Relaxed structures from a DFT study of an O vacancy holding one H in amorphous In-Ga-Zn oxide (In:Ga:Zn = 2:1:1)

They can include metastable forms and reference structures, such as a clean host or a free molecule. Learned potentials proposed many of the starting structures, and made any amorphous part.

A periodic cell (Ga18HIn36O98Zn18, charge +1), relaxed in r2SCAN:
171
Lattice="13.0108 0 0 0 13.0108 0 0 0 13.0108" pbc="T T T"
In 12.235 0.597 0.153
O 7.305 3.374 0.16
Zn 5.233 6.317 0.242
O 5.672 10.512 0.175
Zn 8.111 5.112 0.266
O 8.968 6.872 0.283
O 11.698 6.876 0.451
Zn 4.277 3.239 0.627
In 1.392 10.745 0.749
Zn 10.55 11.083 0.694
O 5.357 1.36 0.842
O 12.838 4.066 0.764
Ga 7.174 1.684 0.904
O 6.393 7.662 1.063
Ga 0.195 5.839 1.15
O 4.522 4.978 1.348
Zn 2.376 7.796 1.341
Zn 11.098 3.355 1.509
O 9.65 4.703 1.481
O 0.663 8.846 1.486
H 3.126 9.809 1.516
Zn 1.039 2.729 1.638
O 2.928 2.41 1.753
O 12.349 11.17 1.827
In 3.514 0.427 1.892
O 12.853 1.095 2.036
In 10.281 6.757 2.117
Zn 5.958 10.648 2.057
O 1.703 6.198 2.211
O 8.241 1.707 2.391
O 9.721 11.775 2.366
O 1.925 11.914 2.478
O 10.418 8.859 2.576
Zn 12.293 9.397 2.767
Ga 0.122 12.501 2.83
O 12.133 5.953 2.916
O 4.761 12.049 2.91
In 8.613 3.712 2.966
In 7.002 7.742 3.041
O 7.592 9.886 3.025
Zn 9.402 0.44 3.125
Ga 4.978 4.907 3.111
O 6.529 3.913 3.169
Ga 9.401 10.22 3.316
O 5.185 9.338 3.355
In 3.267 10.351 3.401
O 10.663 3.036 3.455
O 0.955 3.382 3.51
O 8.592 6.413 3.478
O 5.39 6.602 3.798
O 2.671 8.255 3.849
In 0.888 6.934 3.947
O 2.997 0.997 4.192
Ga 2.517 2.833 4.249
In 12.232 4.246 4.263
O 3.899 4.094 4.367
O 12.931 8.702 4.508
O 12.951 12.353 4.611
Ga 4.166 7.672 4.701
Ga 6.35 9.878 4.763
Zn 6.543 3.128 4.895
In 4.755 12.943 4.974
O 9.654 0.572 5.131
O 8.54 3.859 5.106
O 9.87 10.588 5.102
Ga 8.823 5.792 5.23
Zn 1.78 12.766 5.233
O 6.4 1.262 5.312
O 3.237 11.314 5.308
O 7.554 8.603 5.356
O 6.381 11.55 5.434
O 10.607 5.8 5.544
O 0.337 5.647 5.61
In 10.088 2.583 5.83
O 4.999 8.978 5.836
In 11.306 12.009 5.786
In 7.844 12.887 6.031
O 12.032 3.111 6.068
O 2.257 3.034 6.155
Ga 0.411 9.075 6.213
O 4.029 6.58 6.265
O 7.634 6.163 6.523
O 5.826 3.754 6.58
In 3.814 4.485 6.583
Ga 11.869 6.304 6.725
In 8.869 9.49 6.715
O 2.138 8.931 6.837
O 12.456 10.501 6.946
O 1.221 0.104 7.011
O 4.217 0.466 7.022
In 6.022 7.46 7.05
In 3.833 10.228 7.12
In 0.613 3.986 7.206
O 12.784 7.747 7.381
O 8.721 11.499 7.476
O 11.257 0.112 7.603
In 5.534 1.928 7.611
In 2.528 1.454 7.842
O 9.193 2.921 7.779
O 10.1 8.266 7.832
O 7.221 0.698 7.926
In 7.284 4.661 7.94
O 2.298 5.278 8.034
In 2.834 7.308 8.011
O 12.014 5.151 8.227
O 7.374 8.648 8.242
In 0.688 11.62 8.273
O 3.858 3.028 8.444
O 4.593 8.523 8.459
O 5.419 11.035 8.542
O 5.768 5.964 8.578
Ga 10.023 12.242 8.62
O 0.958 2.55 8.711
In 11.804 8.94 8.832
O 2.676 10.962 8.794
Zn 12.397 1.362 8.85
Zn 8.749 7.351 8.937
Ga 8.248 1.887 9.044
Zn 7.102 12.088 8.999
O 6.625 2.972 9.162
O 8.79 5.468 9.185
In 10.301 4.044 9.341
Ga 6.108 9.42 9.387
O 10.736 10.802 9.527
O 0.318 10.091 9.712
O 9.043 0.289 9.764
Ga 4.182 11.804 9.775
In 2.842 4.131 9.875
Zn 12.803 5.901 9.935
O 0.128 12.853 9.876
O 3.268 0.453 9.965
O 2.17 7.836 9.965
O 11.338 2.361 10.115
Ga 2.098 9.685 10.276
O 7.546 10.644 10.252
Zn 5.534 6.527 10.357
O 12.002 7.6 10.515
O 8.653 2.862 10.648
O 1.037 4.664 10.725
O 5.729 12.637 10.717
O 9.009 8.027 10.822
O 3.809 5.704 10.892
O 3.808 10.349 10.945
O 11.196 4.97 11.032
In 9.529 10.053 11.017
Zn 12.211 11.362 11.044
O 5.93 8.457 11.068
In 6.621 3.646 11.193
In 1.658 0.323 11.303
Ga 2.571 6.869 11.528
In 9.647 1.272 11.619
O 4.57 3.029 11.616
In 12.545 3.424 11.653
In 10.408 6.71 11.742
In 4.619 0.966 11.827
O 6.599 5.681 11.842
O 1.578 9.521 12.062
In 7.072 11.674 12.111
Ga 4.623 9.332 12.233
O 11.308 9.872 12.24
O 10.71 12.503 12.193
O 0.745 1.87 12.293
In 12.844 8.415 12.446
O 0.464 12.044 12.443
In 7.606 8.281 12.531
O 7.869 0.507 12.644
O 1.174 6.718 12.661
O 3.765 7.78 12.829
O 8.504 10.234 12.836
O 3.135 12.928 12.84
O 10.943 2.262 12.939

A periodic cell (Ga18HIn36O98Zn18, charge +1), relaxed in HSE06:
171
Lattice="13.0108 0 0 0 13.0108 0 0 0 13.0108" pbc="T T T"
In 12.248 0.633 0.13
O 7.345 3.334 0.168
O 5.668 10.497 0.18
Zn 8.105 5.096 0.278
Zn 5.226 6.305 0.252
O 8.969 6.854 0.271
O 11.692 6.887 0.448
Zn 4.308 3.207 0.653
O 12.843 4.077 0.748
Zn 10.563 11.105 0.702
In 1.364 10.751 0.756
O 5.373 1.306 0.879
Ga 7.18 1.65 0.913
O 6.4 7.653 1.048
Ga 0.182 5.851 1.146
Zn 2.342 7.809 1.281
O 4.551 4.954 1.363
Zn 11.089 3.378 1.478
O 9.629 4.712 1.514
O 0.637 8.86 1.467
H 3.11 9.785 1.537
Zn 1.051 2.737 1.635
O 2.94 2.389 1.776
O 12.345 11.18 1.844
In 3.515 0.409 1.907
O 12.876 1.092 2.006
In 10.269 6.758 2.122
Zn 5.939 10.641 2.067
O 1.683 6.232 2.202
O 8.248 1.68 2.396
O 9.702 11.748 2.378
O 1.921 11.898 2.482
O 10.415 8.846 2.595
Zn 12.283 9.398 2.772
Ga 0.127 12.513 2.826
O 12.123 5.953 2.904
O 4.741 12.034 2.929
In 8.627 3.666 2.971
In 6.983 7.747 3.022
O 7.588 9.862 3.046
Ga 5.004 4.905 3.121
Zn 9.387 0.406 3.154
O 6.559 3.927 3.197
Ga 9.397 10.2 3.336
O 10.683 3.033 3.429
O 5.184 9.336 3.374
In 3.264 10.339 3.421
O 0.971 3.39 3.504
O 8.582 6.465 3.479
O 5.384 6.613 3.784
In 0.888 6.949 3.938
O 2.666 8.264 3.904
O 3.006 0.991 4.206
Ga 2.535 2.826 4.226
In 12.24 4.241 4.225
O 3.913 4.088 4.36
O 12.949 8.708 4.509
O 12.939 12.395 4.606
Ga 4.173 7.674 4.711
Ga 6.352 9.88 4.779
Zn 6.561 3.121 4.917
In 4.76 12.943 4.986
O 8.569 3.857 5.095
O 9.891 10.589 5.115
O 9.639 0.579 5.152
Ga 8.807 5.801 5.213
Zn 1.78 12.756 5.24
O 6.408 1.251 5.3
O 3.245 11.309 5.325
O 7.558 8.637 5.409
O 6.391 11.561 5.424
O 10.582 5.847 5.537
O 0.322 5.654 5.577
In 10.094 2.58 5.829
O 4.999 8.98 5.847
In 11.323 12.001 5.795
O 12.023 3.136 6.032
O 2.261 3.052 6.135
In 7.831 12.901 6.053
Ga 0.417 9.07 6.218
O 4.051 6.575 6.268
O 7.582 6.137 6.478
O 5.814 3.745 6.593
In 3.817 4.491 6.551
Ga 11.865 6.304 6.697
In 8.87 9.521 6.736
O 2.135 8.915 6.858
O 12.497 10.517 6.941
O 1.244 0.101 7.026
O 4.226 0.511 7.016
In 6.039 7.479 7.049
In 3.824 10.212 7.132
In 0.603 3.994 7.154
O 12.741 7.759 7.365
O 8.718 11.519 7.484
O 11.272 0.088 7.604
In 5.529 1.949 7.649
In 2.532 1.48 7.804
O 9.229 2.889 7.775
O 7.206 0.708 7.945
In 7.255 4.687 7.942
O 10.088 8.333 7.872
O 2.285 5.299 7.979
In 2.864 7.31 8.009
O 12.015 5.149 8.192
O 7.371 8.646 8.256
In 0.705 11.626 8.285
O 3.842 3.041 8.45
O 4.592 8.53 8.455
O 5.779 6 8.58
O 5.412 11.03 8.559
Ga 10.028 12.247 8.626
O 0.977 2.586 8.671
In 11.81 8.955 8.835
O 2.676 10.949 8.802
Zn 12.423 1.371 8.862
Zn 8.757 7.36 8.944
Ga 8.262 1.892 9.036
Zn 7.092 12.089 9.013
O 8.807 5.465 9.117
O 6.645 2.998 9.159
In 10.301 4.047 9.316
Ga 6.109 9.414 9.393
O 10.735 10.815 9.547
O 0.318 10.094 9.708
O 9.058 0.302 9.763
In 2.747 4.158 9.786
Ga 4.177 11.787 9.795
Zn 12.758 5.913 9.902
O 0.151 12.859 9.877
O 3.277 0.431 9.995
O 2.176 7.832 9.956
O 11.36 2.401 10.086
Ga 2.093 9.675 10.282
O 7.555 10.641 10.255
Zn 5.515 6.489 10.374
O 11.991 7.617 10.517
O 8.653 2.844 10.649
O 0.999 4.69 10.705
O 5.726 12.607 10.747
O 3.765 5.663 10.848
O 9.017 8.017 10.833
O 11.169 4.983 11.012
In 9.531 10.037 11.013
O 3.802 10.329 10.953
O 5.939 8.447 11.069
Zn 12.213 11.373 11.051
In 6.636 3.606 11.215
In 1.67 0.326 11.315
Ga 2.557 6.844 11.505
In 9.623 1.262 11.636
In 12.528 3.441 11.635
O 4.652 2.967 11.675
O 6.581 5.638 11.846
In 10.415 6.714 11.751
In 4.632 0.927 11.861
O 1.556 9.536 12.065
In 7.072 11.643 12.114
O 0.736 1.886 12.248
Ga 4.633 9.314 12.227
O 11.304 9.884 12.238
O 10.721 12.531 12.216
In 12.833 8.425 12.439
In 7.614 8.264 12.525
O 0.466 12.063 12.451
O 7.869 0.471 12.653
O 1.172 6.736 12.656
O 3.765 7.758 12.795
O 8.493 10.205 12.816
O 10.941 2.278 12.909
O 3.126 12.94 12.862

A periodic cell (Ga18HIn36O98Zn18, charge -1), relaxed in r2SCAN:
171
Lattice="13.0108 0 0 0 13.0108 0 0 0 13.0108" pbc="T T T"
In 12.269 0.501 0.125
O 3.676 7.916 0.051
O 7.338 3.404 0.205
Zn 5.102 6.453 0.217
O 5.636 10.621 0.23
O 8.966 6.94 0.29
Zn 8.002 5.236 0.365
O 11.667 6.826 0.458
Zn 4.27 3.342 0.613
O 12.794 3.973 0.671
O 5.35 1.468 0.761
Ga 0.193 5.757 0.836
In 1.546 10.651 0.772
Zn 10.677 11.048 0.767
Ga 7.183 1.675 0.872
O 6.449 7.573 1.127
Zn 11.034 3.367 1.4
O 4.552 5.051 1.377
O 0.727 8.733 1.422
O 9.595 4.709 1.513
O 2.898 2.492 1.683
Zn 0.995 2.72 1.666
Zn 2.478 7.679 1.663
In 3.551 0.534 1.795
O 12.49 11.097 1.857
O 12.752 1.097 2.017
O 1.549 6.005 2.001
In 10.29 6.767 2.133
Zn 5.987 10.787 2.088
O 1.979 12.195 2.339
O 8.21 1.619 2.376
O 9.869 11.886 2.395
O 10.458 8.928 2.535
Zn 12.415 9.318 2.782
Ga 0.191 12.522 2.796
In 8.572 3.614 2.928
O 4.765 12.189 2.923
O 11.988 5.769 2.998
O 7.593 9.963 3.027
Zn 9.754 0.694 3.077
Ga 5.002 4.96 3.137
In 7.069 7.786 3.072
O 6.514 3.911 3.203
O 10.605 2.764 3.326
O 5.068 9.484 3.292
Ga 9.428 10.306 3.272
O 0.931 3.362 3.543
O 8.65 6.469 3.527
In 3.24 10.609 3.477
O 2.687 7.648 3.678
H 1.66 9.948 3.703
In 0.813 6.612 3.866
O 5.495 6.623 3.857
O 3.022 1.089 4.223
Ga 2.515 2.891 4.305
In 12.125 4.075 4.274
O 3.886 4.166 4.391
O 12.888 8.425 4.469
O 12.98 12.446 4.583
Ga 4.142 7.583 4.7
Ga 6.263 9.906 4.731
Zn 6.549 3.157 4.942
In 4.788 0.049 5.004
O 8.563 3.83 5.065
O 9.86 10.597 5.084
O 9.697 0.572 5.17
Ga 8.826 5.76 5.238
Zn 1.801 12.864 5.241
O 6.477 1.278 5.27
O 7.483 8.615 5.309
O 3.348 11.487 5.431
O 6.365 11.555 5.457
O 0.304 5.502 5.65
O 10.578 5.656 5.66
In 11.334 11.998 5.729
O 4.935 8.954 5.761
In 10.026 2.549 5.934
In 7.864 12.877 5.992
O 11.989 3.005 6.087
Ga 0.424 8.989 6.106
O 2.267 3.061 6.201
O 4.079 6.546 6.297
O 7.631 6.15 6.529
O 5.843 3.754 6.632
In 3.82 4.477 6.663
Ga 11.883 6.248 6.749
O 2.167 8.908 6.703
In 8.835 9.482 6.665
O 12.5 10.458 6.814
O 1.248 0.101 7.023
O 4.243 0.578 7.05
In 6.011 7.46 7.039
In 3.85 10.238 7.102
In 0.602 3.97 7.271
O 12.801 7.717 7.347
O 8.688 11.482 7.458
O 11.272 0 7.605
In 5.536 1.975 7.729
O 9.158 2.981 7.822
O 10.088 8.249 7.758
O 7.25 0.735 7.914
In 2.525 1.466 7.912
In 2.832 7.319 7.949
In 7.294 4.693 7.998
O 2.331 5.289 8.09
O 7.374 8.671 8.188
In 0.658 11.587 8.203
O 12.032 5.145 8.289
O 4.602 8.549 8.392
O 3.844 3.074 8.536
O 0.849 2.444 8.639
O 5.744 5.956 8.616
O 5.409 11.037 8.562
Ga 10.001 12.167 8.611
Zn 12.347 1.276 8.808
In 11.786 8.876 8.8
O 2.666 10.95 8.758
Zn 8.746 7.398 8.94
Zn 7.081 12.101 8.957
Ga 8.266 1.892 9.077
O 6.645 2.994 9.227
O 8.806 5.502 9.24
In 10.348 4.086 9.351
Ga 6.121 9.413 9.408
O 10.71 10.733 9.526
O 0.295 10.064 9.642
O 9.077 0.283 9.738
Ga 4.176 11.803 9.794
O 3.259 0.466 9.9
O 2.2 7.852 9.854
O 0.122 12.787 9.862
In 3.008 4.295 10.026
O 11.295 2.315 10.061
Zn 12.924 5.903 10.153
Ga 2.101 9.688 10.178
O 7.567 10.691 10.225
Zn 5.521 6.614 10.384
O 11.936 7.576 10.491
O 1.038 4.421 10.609
O 8.678 2.851 10.678
O 5.727 12.705 10.664
O 9.016 8.043 10.805
O 6.02 8.409 10.961
O 3.728 10.433 11.011
Zn 12.223 11.302 11.014
O 11.224 4.934 11.091
O 3.793 5.926 11.102
In 9.514 10.06 11.075
In 6.708 3.72 11.238
In 1.677 0.223 11.271
In 9.647 1.209 11.61
O 4.572 3.181 11.569
In 12.546 3.282 11.569
Ga 2.558 7.237 11.629
In 4.638 1.107 11.709
In 10.344 6.677 11.722
O 6.606 5.72 11.893
O 1.593 9.247 11.924
In 7.009 11.663 12.077
O 10.731 12.431 12.172
O 0.731 1.747 12.254
O 0.973 6.557 12.281
O 11.3 9.849 12.278
O 0.524 11.896 12.424
In 7.482 8.294 12.497
In 12.793 8.384 12.453
O 7.841 0.505 12.593
O 3.219 0.033 12.727
O 8.423 10.222 12.84
O 10.941 2.169 12.908
Ga 3.921 9.954 12.85

A periodic cell (Ga18HIn36O98Zn18, charge -1), relaxed in HSE06:
171
Lattice="13.0108 0 0 0 13.0108 0 0 0 13.0108" pbc="T T T"
In 12.279 0.531 0.104
O 3.665 7.911 0.052
O 7.342 3.372 0.203
Zn 5.094 6.463 0.248
O 5.604 10.669 0.244
O 8.976 6.91 0.275
Zn 7.999 5.211 0.367
O 11.668 6.828 0.461
Zn 4.284 3.329 0.615
O 12.789 3.974 0.657
O 5.353 1.437 0.765
Ga 0.194 5.755 0.798
In 1.544 10.661 0.781
Zn 10.715 11.066 0.775
Ga 7.179 1.65 0.868
O 6.468 7.574 1.116
Zn 11.02 3.366 1.385
O 4.573 5.035 1.388
O 0.719 8.751 1.405
O 9.572 4.702 1.539
O 2.904 2.474 1.673
Zn 1.004 2.735 1.671
Zn 2.456 7.69 1.673
In 3.55 0.526 1.789
O 12.499 11.106 1.876
O 12.773 1.1 1.989
O 1.508 6.019 1.993
In 10.285 6.754 2.138
Zn 6.003 10.788 2.094
O 8.204 1.607 2.372
O 9.864 11.852 2.407
O 1.982 12.203 2.357
O 10.466 8.903 2.551
Zn 12.415 9.312 2.779
Ga 0.197 12.54 2.794
In 8.577 3.584 2.94
O 4.763 12.206 2.935
O 11.961 5.768 3.029
O 7.608 9.94 3.039
Zn 9.694 0.64 3.104
Ga 5.019 4.961 3.146
In 7.057 7.796 3.061
O 6.536 3.928 3.229
O 10.611 2.769 3.318
O 5.09 9.5 3.301
Ga 9.44 10.276 3.29
O 0.944 3.365 3.55
O 8.645 6.513 3.531
In 3.281 10.651 3.482
H 1.766 9.86 3.618
O 2.688 7.577 3.687
O 5.493 6.639 3.841
In 0.795 6.605 3.862
O 3.029 1.098 4.248
Ga 2.527 2.896 4.313
In 12.128 4.059 4.251
O 3.902 4.161 4.392
O 12.934 8.438 4.462
O 12.969 12.475 4.58
Ga 4.138 7.573 4.708
Ga 6.264 9.911 4.748
In 4.789 0.066 5.021
Zn 6.554 3.157 4.964
O 8.579 3.833 5.062
O 9.887 10.588 5.096
O 9.675 0.576 5.186
O 6.486 1.271 5.249
Ga 8.813 5.774 5.227
O 7.484 8.645 5.347
Zn 1.798 12.872 5.25
O 3.359 11.493 5.444
O 6.37 11.569 5.448
O 0.293 5.5 5.641
O 10.547 5.702 5.684
In 11.35 11.984 5.735
O 4.925 8.952 5.757
In 10.023 2.55 5.927
In 7.847 12.893 6.017
O 11.971 3.029 6.065
Ga 0.433 8.981 6.115
O 2.275 3.084 6.202
O 4.101 6.541 6.302
O 7.586 6.132 6.494
O 5.827 3.746 6.65
In 3.821 4.482 6.655
Ga 11.884 6.245 6.736
O 2.172 8.883 6.712
In 8.833 9.506 6.68
O 12.543 10.473 6.799
O 1.274 0.094 7.042
In 6.021 7.475 7.036
O 4.251 0.628 7.051
In 3.84 10.224 7.103
In 0.597 3.97 7.243
O 12.762 7.73 7.339
O 8.682 11.499 7.46
O 11.279 12.98 7.603
In 5.527 2 7.777
O 9.185 2.957 7.819
O 10.079 8.312 7.79
O 7.233 0.751 7.933
In 2.527 1.475 7.916
In 7.274 4.718 7.996
In 2.866 7.318 7.953
O 2.34 5.301 8.074
O 7.373 8.67 8.193
In 0.665 11.588 8.209
O 12.044 5.143 8.271
O 4.609 8.557 8.38
O 0.845 2.451 8.598
O 3.828 3.081 8.562
O 5.754 5.985 8.616
O 5.399 11.033 8.57
Ga 10 12.164 8.616
Zn 12.352 1.276 8.814
In 11.786 8.88 8.813
O 2.662 10.934 8.754
Zn 8.754 7.404 8.941
Zn 7.065 12.108 8.967
Ga 8.28 1.9 9.076
O 6.663 3.029 9.223
O 8.823 5.496 9.18
In 10.358 4.096 9.317
Ga 6.126 9.41 9.406
O 10.7 10.739 9.549
O 0.29 10.066 9.634
O 9.091 0.292 9.735
O 2.218 7.853 9.844
Ga 4.166 11.793 9.798
O 3.248 0.448 9.904
O 0.127 12.782 9.861
O 11.297 2.347 10.033
In 2.972 4.322 10
Zn 12.906 5.902 10.129
Ga 2.094 9.68 10.172
O 7.568 10.695 10.222
Zn 5.514 6.6 10.399
O 11.935 7.584 10.495
O 1.022 4.421 10.599
O 8.658 2.822 10.692
O 5.713 12.697 10.678
O 9.033 8.029 10.81
O 6.038 8.4 10.954
O 3.715 10.432 11.013
Zn 12.219 11.306 11.021
O 11.209 4.943 11.069
O 3.77 5.919 11.085
In 9.507 10.044 11.079
In 6.704 3.698 11.249
In 1.673 0.217 11.271
In 12.527 3.289 11.549
In 9.622 1.193 11.625
O 4.603 3.147 11.582
Ga 2.553 7.247 11.626
In 4.631 1.089 11.721
In 10.363 6.68 11.73
O 6.601 5.693 11.895
O 1.584 9.234 11.91
In 6.994 11.637 12.071
O 0.713 1.751 12.201
O 10.741 12.448 12.197
O 0.966 6.564 12.265
O 11.294 9.849 12.279
O 0.523 11.905 12.433
In 7.496 8.252 12.478
In 12.794 8.391 12.453
O 7.843 0.463 12.609
O 3.2 0.051 12.729
O 8.387 10.183 12.81
O 10.934 2.176 12.88
Ga 3.901 9.972 12.856

A periodic cell (Ga18HIn36O98Zn18, charge +1), relaxed in r2SCAN:
171
Lattice="13.0108 0 0 0 13.0108 0 0 0 13.0108" pbc="T T T"
O 7.289 3.391 0.102
Zn 5.267 6.362 0.224
O 5.617 10.596 0.174
In 12.226 0.593 0.266
Zn 8.168 5.067 0.267
O 8.982 6.821 0.28
Zn 4.531 3.307 0.546
O 11.692 6.827 0.456
O 5.476 1.39 0.674
Zn 10.545 11.024 0.704
Ga 7.301 1.668 0.82
O 12.844 4.027 0.799
In 1.426 10.669 1.004
O 6.406 7.7 1.065
Ga 0.159 5.812 1.171
O 4.555 5.037 1.332
Zn 2.384 7.604 1.429
Zn 1.325 2.971 1.479
O 9.679 4.634 1.488
Zn 11.104 3.232 1.569
O 0.66 8.653 1.559
In 3.699 0.523 1.687
O 3.139 2.511 1.67
O 12.453 11.027 1.97
In 10.278 6.685 2.129
Zn 5.944 10.672 2.051
O 11.605 0.826 2.242
O 1.694 5.984 2.243
O 1.389 0.201 2.264
O 8.341 1.69 2.321
O 9.693 11.657 2.316
O 10.398 8.764 2.615
Zn 12.282 9.267 2.845
Zn 9.746 0.499 2.891
O 12.135 5.913 2.939
O 4.721 12.148 2.852
Ga 12.731 12.568 2.918
In 8.586 3.695 2.978
In 7.018 7.71 3.045
O 7.552 9.843 3.033
H 1.76 0.656 3.06
O 6.486 3.866 3.136
Ga 4.951 4.899 3.109
O 5.097 9.41 3.312
Ga 9.377 10.156 3.306
In 3.165 10.329 3.288
O 0.929 3.158 3.435
O 10.632 3.107 3.548
O 8.576 6.339 3.479
O 2.688 8.11 3.722
O 5.398 6.593 3.803
In 0.903 6.862 3.955
O 2.918 0.998 4.261
Ga 2.491 2.834 4.325
In 12.297 4.188 4.267
O 3.85 4.118 4.372
O 12.94 8.602 4.568
Ga 4.138 7.63 4.702
Ga 6.295 9.865 4.735
O 12.918 12.298 4.681
Zn 6.514 3.109 4.875
In 4.709 12.926 4.942
O 9.702 0.527 5.113
O 8.493 3.832 5.125
O 9.876 10.499 5.089
Ga 8.83 5.749 5.242
O 3.2 11.284 5.249
O 6.355 1.249 5.3
Zn 1.738 12.7 5.317
O 7.495 8.578 5.353
O 6.358 11.546 5.388
O 0.353 5.588 5.627
O 10.606 5.772 5.577
In 10.107 2.561 5.774
O 4.956 8.96 5.807
In 11.248 11.947 5.836
In 7.857 12.872 5.936
O 12.062 3.069 6.075
O 2.245 3.05 6.198
O 4.019 6.563 6.278
Ga 0.405 9.021 6.26
O 7.653 6.165 6.535
O 5.809 3.745 6.559
In 3.808 4.482 6.631
Ga 11.877 6.267 6.745
In 8.858 9.435 6.701
O 2.153 8.874 6.81
O 4.198 0.435 7.017
In 6.011 7.444 7.033
O 12.451 10.435 6.999
O 1.214 0.075 7.086
In 3.798 10.215 7.098
In 0.602 3.946 7.267
O 12.808 7.688 7.439
O 8.748 11.469 7.415
In 5.544 1.892 7.553
O 11.329 13.008 7.682
O 9.248 2.886 7.754
O 10.106 8.222 7.828
O 7.248 0.671 7.857
In 2.538 1.417 7.913
In 7.286 4.634 7.903
O 2.314 5.271 8.104
In 2.832 7.302 8.055
O 7.373 8.612 8.238
O 12.021 5.117 8.257
In 0.626 11.608 8.342
O 3.875 3.006 8.459
O 4.603 8.495 8.454
O 5.39 11.011 8.507
O 5.756 5.923 8.565
Ga 10.008 12.167 8.625
O 0.944 2.497 8.74
O 2.642 10.933 8.789
Zn 12.415 1.297 8.878
Zn 8.753 7.303 8.923
In 11.8 8.901 8.866
Zn 7.076 12.078 8.944
Ga 8.274 1.85 8.989
O 6.655 2.931 9.111
O 8.767 5.418 9.203
In 10.313 4.006 9.336
Ga 6.113 9.417 9.368
O 10.724 10.74 9.541
O 9.045 0.256 9.732
Ga 4.151 11.788 9.742
O 0.292 10.082 9.792
In 2.928 4.141 9.937
O 3.232 0.443 9.955
Zn 12.84 5.849 9.979
O 2.179 7.864 10.016
O 0.156 12.827 10.007
O 11.352 2.306 10.129
O 7.539 10.634 10.205
Zn 5.533 6.556 10.325
Ga 2.069 9.703 10.356
O 12.04 7.564 10.549
O 8.691 2.834 10.602
O 5.747 12.636 10.622
O 1.063 4.574 10.751
O 9.032 7.989 10.809
O 3.832 5.761 10.945
O 11.217 4.928 11.028
In 9.525 10.025 11.026
O 3.785 10.367 10.954
In 6.727 3.721 11.101
O 5.911 8.477 11.07
Zn 12.256 11.339 11.18
In 1.668 0.284 11.426
In 9.738 1.235 11.543
O 4.636 3.123 11.505
In 4.685 1.062 11.635
Ga 2.593 6.921 11.58
In 12.553 3.365 11.678
In 10.432 6.674 11.736
O 6.635 5.741 11.81
In 7.061 11.671 12.066
Ga 4.627 9.367 12.239
O 1.561 9.561 12.164
O 10.771 12.468 12.195
O 11.3 9.83 12.294
O 0.781 1.851 12.49
In 7.614 8.207 12.491
In 12.864 8.392 12.507
O 7.952 0.477 12.567
O 1.192 6.673 12.686
O 0.504 12.033 12.66
O 3.287 12.987 12.725
O 8.446 10.187 12.797
O 10.974 2.278 12.889
O 3.753 7.844 12.91
